Relaxed structures: CaSnO3/LaAl0.5Sc0.5O3 on BaTiO3(001)

Each layer is strained to the substrate's lattice, and an alloy is one ordered cell. In a superlattice, the layers' middles were held while the interfaces relaxed.

A superlattice of the two layers (Al6Ca11La13O72Sc7Sn11), relaxed in r2SCAN:
120
Lattice="5.649 0 0 0 5.649 0 0.0376 0 46.7502" pbc="T T T"
Sc 2.833 2.791 0.074
Sn 0.001 5.605 0.095
O 3.952 1.061 0.361
O 4.569 3.897 0.367
O 0.61 0.224 2.019
Ca 5.612 2.563 2.01
O 2.249 3.047 2.018
Ca 2.895 5.366 2.005
O 3.973 1.156 3.513
O 4.513 3.987 3.511
Sn 2.819 2.832 3.945
Sn 5.651 0.007 3.963
O 1.135 1.681 4.386
O 1.682 4.51 4.395
Ca 2.757 0.281 5.902
O 3.419 2.608 5.896
Ca 0.065 3.103 5.901
O 5.046 5.43 5.906
O 1.136 1.68 7.428
O 1.689 4.504 7.428
Sn 5.649 0 7.848
Sn 2.825 2.825 7.848
O 3.96 1.145 8.268
O 4.513 3.969 8.268
O 0.585 0.217 9.81
Ca 5.586 2.553 9.81
O 2.24 3.041 9.81
Ca 2.887 5.378 9.81
O 3.96 1.145 11.352
O 4.513 3.969 11.352
Sn 5.649 0 11.772
Sn 2.825 2.825 11.772
O 1.136 1.68 12.192
O 1.689 4.504 12.192
Ca 2.762 0.271 13.734
O 3.409 2.608 13.734
Ca 0.063 3.096 13.734
O 5.064 5.432 13.734
O 1.136 1.679 15.27
O 1.691 4.509 15.283
Sn 5.648 0.003 15.696
Sn 2.823 2.823 15.687
O 3.962 1.15 16.12
O 4.511 3.97 16.11
O 2.227 3.03 17.643
Ca 2.882 5.369 17.641
O 0.579 0.23 17.66
Ca 5.578 2.56 17.655
O 3.937 1.12 19.215
O 4.482 3.994 19.166
Sn 2.816 2.813 19.589
Sn 5.638 5.643 19.624
O 1.681 4.504 19.991
O 1.131 1.679 20.064
O 3.352 2.705 21.533
O 5.185 5.48 21.621
La 2.782 0.183 21.71
Ca 0.035 3.054 21.74
O 1.189 1.528 23.213
O 1.511 4.461 23.247
Al 5.654 0.006 23.526
Sc 2.815 2.838 23.538
O 4.131 1.184 23.828
O 4.442 4.147 23.846
O 0.432 0.095 25.377
La 5.623 2.676 25.433
La 2.86 5.501 25.487
O 2.403 2.904 25.552
O 4.041 1.311 27.086
O 4.336 4.032 27.087
Sc 5.66 0.003 27.395
Al 2.838 2.824 27.399
O 1.342 1.616 27.708
O 1.636 4.344 27.712
O 3.272 2.743 29.243
La 2.807 0.149 29.327
La 0.044 2.975 29.326
O 5.227 5.563 29.42
O 1.215 1.52 30.945
O 1.515 4.443 30.952
Al 5.663 0 31.262
Sc 2.839 2.825 31.262
O 4.163 1.206 31.573
O 4.463 4.129 31.58
O 0.452 0.085 33.109
La 5.635 2.674 33.194
La 2.873 5.499 33.203
O 2.408 2.909 33.288
O 4.045 1.305 34.816
O 4.346 4.03 34.824
Sc 5.669 0 35.134
Al 2.845 2.825 35.134
O 1.344 1.619 35.444
O 1.644 4.344 35.452
O 3.282 2.74 36.981
La 2.817 0.15 37.065
La 0.054 2.975 37.075
O 5.238 5.564 37.16
O 1.231 1.515 38.68
O 1.524 4.438 38.687
Al 5.675 0 38.988
Sc 2.851 2.824 38.995
O 4.18 1.21 39.303
O 4.469 4.134 39.31
O 0.466 0.076 40.821
La 5.652 2.679 40.91
La 2.887 5.501 40.92
O 2.419 2.902 41.011
O 4.08 1.319 42.522
O 4.344 4.039 42.528
Sc 0.037 5.64 42.814
Al 2.861 2.825 42.857
O 1.37 1.596 43.148
O 1.643 4.325 43.155
O 3.311 2.71 44.718
La 2.817 0.181 44.755
La 0.059 2.97 44.761
O 5.209 5.526 44.825
O 1.67 4.452 46.35
O 1.199 1.594 46.35
